Relaxed structures: Mn2Co3Zn

In Mn2Co3Zn, every Mn atom was replaced by Ti, Hf or Re. Each began in the structure of Mn2Co3Zn, and the atoms and the lattice relaxed within its symmetry.

Ti2Co3Zn (P-3m1), relaxed in PBEsol (VASP):
{"group": "P-3m1", "cell": {"a": 4.077, "c": 10.014}, "sites": [["Co", "2c", 0, 0, 0.2453], ["Co", "2d", "1/3", "2/3", 0.4198], ["Co", "2d", "1/3", "2/3", 0.9228], ["Ti", "1a", 0, 0, 0], ["Ti", "1b", 0, 0, 0.5], ["Ti", "2d", "1/3", "2/3", 0.1799], ["Zn", "2d", "1/3", "2/3", 0.6667]]}

Hf2Co3Zn (P-3m1), spin-polarized, relaxed in PBEsol (VASP):
{"group": "P-3m1", "cell": {"a": 4.257, "c": 10.458}, "sites": [["Co", "2c", 0, 0, 0.2512], ["Co", "2d", "1/3", "2/3", 0.4226], ["Co", "2d", "1/3", "2/3", 0.9179], ["Hf", "1a", 0, 0, 0], ["Hf", "1b", 0, 0, 0.5], ["Hf", "2d", "1/3", "2/3", 0.184], ["Zn", "2d", "1/3", "2/3", 0.6635]]}

Re2Co3Zn (P-3m1), spin-polarized, relaxed in PBEsol (VASP) (doubtful: this method may have relaxed the cell to another structure than the given one):
{"group": "P-3m1", "cell": {"a": 4.088, "c": 9.982}, "sites": [["Co", "2c", 0, 0, 0.2516], ["Co", "2d", "1/3", "2/3", 0.4004], ["Co", "2d", "1/3", "2/3", 0.88], ["Re", "1a", 0, 0, 0], ["Re", "1b", 0, 0, 0.5], ["Re", "2d", "1/3", "2/3", 0.1378], ["Zn", "2d", "1/3", "2/3", 0.6448]]}

Ti2Co3Zn (P-3m1), held on the lattice of Mn2Co3Zn, relaxed in r2SCAN (VASP):
{"group": "P-3m1", "cell": {"a": 4.061, "c": 9.95}, "sites": [["Co", "2c", 0, 0, 0.2462], ["Co", "2d", "1/3", "2/3", 0.4197], ["Co", "2d", "1/3", "2/3", 0.9222], ["Ti", "1a", 0, 0, 0], ["Ti", "1b", 0, 0, 0.5], ["Ti", "2d", "1/3", "2/3", 0.1803], ["Zn", "2d", "1/3", "2/3", 0.6663]]}

Ti2Co3Zn (P-3m1), held on the lattice of Mn2Co3Zn, relaxed in PBEsol (VASP):
{"group": "P-3m1", "cell": {"a": 3.961, "c": 9.698}, "sites": [["Co", "2c", 0, 0, 0.2463], ["Co", "2d", "1/3", "2/3", 0.4199], ["Co", "2d", "1/3", "2/3", 0.9223], ["Ti", "1a", 0, 0, 0], ["Ti", "1b", 0, 0, 0.5], ["Ti", "2d", "1/3", "2/3", 0.1799], ["Zn", "2d", "1/3", "2/3", 0.6669]]}
